Relaxed crystal structures

Li3Ta8Ir8Ga3Sn5 (R3m), relaxed in r2SCAN:
{"group": "R3m", "cell": {"a": 8.71, "c": 21.432}, "sites": [["Ta", "3a", 0, 0, 0], ["Ta", "9b", 0.4947, 0.5053, 0.0018], ["Ta", "3a", 0, 0, 0.497], ["Ta", "9b", 0.5023, 0.4977, 0.5018], ["Ir", "3a", 0, 0, 0.1231], ["Ir", "9b", 0.4983, 0.5017, 0.1236], ["Ir", "3a", 0, 0, 0.629], ["Ir", "9b", 0.4995, 0.5005, 0.6282], ["Sn", "3a", 0, 0, 0.2495], ["Sn", "9b", 0.4982, 0.5018, 0.2481], ["Sn", "3a", 0, 0, 0.7546], ["Ga", "9b", 0.5022, 0.4978, 0.7533], ["Li", "9b", 0.5036, 0.4964, 0.3775]]}

Li3Ta8Co8Ga3Sn5 (R3m), relaxed in r2SCAN:
{"group": "R3m", "cell": {"a": 8.333, "c": 20.536}, "sites": [["Ta", "3a", 0, 0, 0], ["Ta", "9b", 0.4917, 0.5083, 0.0037], ["Ta", "3a", 0, 0, 0.4948], ["Ta", "9b", 0.5025, 0.4975, 0.5028], ["Co", "3a", 0, 0, 0.1243], ["Co", "9b", 0.4983, 0.5017, 0.1244], ["Co", "3a", 0, 0, 0.6307], ["Co", "9b", 0.4996, 0.5004, 0.6288], ["Sn", "3a", 0, 0, 0.25], ["Sn", "9b", 0.4963, 0.5037, 0.2491], ["Sn", "3a", 0, 0, 0.7551], ["Ga", "9b", 0.5006, 0.4994, 0.754], ["Li", "9b", 0.5025, 0.4975, 0.3777]]}

Li3Ta8Ru3Ir5Sn3Ge5 (R3m), relaxed in r2SCAN:
{"group": "R3m", "cell": {"a": 8.613, "c": 21.217}, "sites": [["Ta", "3a", 0, 0, 0], ["Ta", "9b", 0.4949, 0.5051, 0.0015], ["Ta", "3a", 0, 0, 0.4966], ["Ta", "9b", 0.5011, 0.4989, 0.5019], ["Ir", "3a", 0, 0, 0.124], ["Ru", "9b", 0.5005, 0.4995, 0.1224], ["Ir", "3a", 0, 0, 0.632], ["Ir", "9b", 0.5009, 0.4991, 0.6283], ["Ge", "3a", 0, 0, 0.2498], ["Sn", "9b", 0.4972, 0.5028, 0.2469], ["Ge", "3a", 0, 0, 0.7564], ["Ge", "9b", 0.5043, 0.4957, 0.7541], ["Li", "9b", 0.4971, 0.5029, 0.3782]]}

Ta8Ir8Cu3Ga3Sn5 (R3m), relaxed in r2SCAN:
{"group": "R3m", "cell": {"a": 8.717, "c": 21.532}, "sites": [["Ta", "3a", 0, 0, 0], ["Ta", "9b", 0.4963, 0.5037, 0.0036], ["Ta", "3a", 0, 0, 0.4993], ["Ta", "9b", 0.5019, 0.4981, 0.5039], ["Ir", "3a", 0, 0, 0.1253], ["Ir", "9b", 0.4983, 0.5017, 0.126], ["Ir", "3a", 0, 0, 0.6291], ["Ir", "9b", 0.5005, 0.4995, 0.6292], ["Sn", "3a", 0, 0, 0.2514], ["Sn", "9b", 0.4986, 0.5014, 0.2502], ["Sn", "3a", 0, 0, 0.7548], ["Ga", "9b", 0.504, 0.496, 0.754], ["Cu", "9b", 0.5101, 0.4899, 0.3827]]}

TaIrCuGa (F-43m), relaxed in r2SCAN:
{"group": "F-43m", "cell": {"a": 6.154}, "sites": [["Ta", "4a", 0, 0, 0], ["Ga", "4b", 0.5, 0.5, 0.5], ["Ir", "4c", 0.25, 0.25, 0.25], ["Cu", "4d", 0.75, 0.75, 0.75]]}

Li3Ta8Ir8Al3Sn5 (R3m), relaxed in r2SCAN:
{"group": "R3m", "cell": {"a": 8.717, "c": 21.435}, "sites": [["Ta", "3a", 0, 0, 0], ["Ta", "9b", 0.4951, 0.5049, 0.0013], ["Ta", "3a", 0, 0, 0.4975], ["Ta", "9b", 0.5024, 0.4976, 0.5017], ["Ir", "3a", 0, 0, 0.1224], ["Ir", "9b", 0.4974, 0.5026, 0.1228], ["Ir", "3a", 0, 0, 0.6289], ["Ir", "9b", 0.4996, 0.5004, 0.6289], ["Sn", "3a", 0, 0, 0.2494], ["Sn", "9b", 0.4986, 0.5014, 0.2478], ["Sn", "3a", 0, 0, 0.7549], ["Al", "9b", 0.5025, 0.4975, 0.7529], ["Li", "9b", 0.5025, 0.4975, 0.3768]]}

Li3Ta8Ir8Al3Sn5 (Cm), relaxed in r2SCAN:
{"group": "Cm", "cell": {"a": 8.71, "b": 8.75, "c": 12.342, "beta": 90.11}, "sites": [["Li", "2a", 0, 0, 0], ["Li", "4b", 0.2419, 0.245, 0.2522], ["Ir", "4b", 0.243, 0.2447, -0.0012], ["Ir", "2a", -0.0037, 0, 0.2448], ["Ir", "2a", 0.4875, 0, 0.2495], ["Ir", "4b", 0.2427, 0.251, 0.4911], ["Ir", "2a", -0.0081, 0, 0.7483], ["Ir", "2a", 0.4946, 0, 0.7426], ["Al", "2a", 0.2472, 0, 0.1216], ["Al", "4b", -0.0076, 0.2493, 0.3746], ["Sn", "2a", 0.7378, 0, 0.1204], ["Sn", "2a", 0.2411, 0, 0.6195], ["Sn", "2a", 0.7448, 0, 0.6188], ["Sn", "4b", -0.0068, 0.2538, 0.8682], ["Ta", "4b", -0.0083, 0.2553, 0.1229], ["Ta", "2a", 0.2415, 0, 0.3744], ["Ta", "2a", 0.7432, 0, 0.3754], ["Ta", "4b", -0.007, 0.25, 0.6155], ["Ta", "2a", 0.2482, 0, 0.8706], ["Ta", "2a", 0.7395, 0, 0.8678]]}

Li3Ta8Ir8Al3Sn3Ge2 (R3m), relaxed in r2SCAN:
{"group": "R3m", "cell": {"a": 8.637, "c": 21.289}, "sites": [["Ta", "3a", 0, 0, 0], ["Ta", "9b", 0.4944, 0.5056, 0.0002], ["Ta", "3a", 0, 0, 0.4964], ["Ta", "9b", 0.5026, 0.4974, 0.5015], ["Ir", "3a", 0, 0, 0.1239], ["Ir", "9b", 0.5003, 0.4997, 0.1217], ["Ir", "3a", 0, 0, 0.631], ["Ir", "9b", 0.502, 0.498, 0.6275], ["Ge", "3a", 0, 0, 0.2488], ["Sn", "9b", 0.4982, 0.5018, 0.2472], ["Ge", "3a", 0, 0, 0.7544], ["Al", "9b", 0.5021, 0.4979, 0.7522], ["Li", "9b", 0.4972, 0.5028, 0.3773]]}

Li3Ta6W2Ir8Al5Sn3 (R3m), relaxed in r2SCAN:
{"group": "R3m", "cell": {"a": 8.611, "c": 21.257}, "sites": [["W", "3a", 0, 0, 0], ["Ta", "9b", 0.4946, 0.5054, -0.0005], ["W", "3a", 0, 0, 0.4957], ["Ta", "9b", 0.5025, 0.4975, 0.5009], ["Ir", "3a", 0, 0, 0.1215], ["Ir", "9b", 0.4976, 0.5024, 0.1215], ["Ir", "3a", 0, 0, 0.6279], ["Ir", "9b", 0.4992, 0.5008, 0.6278], ["Al", "3a", 0, 0, 0.2487], ["Sn", "9b", 0.4983, 0.5017, 0.2463], ["Al", "3a", 0, 0, 0.753], ["Al", "9b", 0.5024, 0.4976, 0.7518], ["Li", "9b", 0.4992, 0.5008, 0.3762]]}
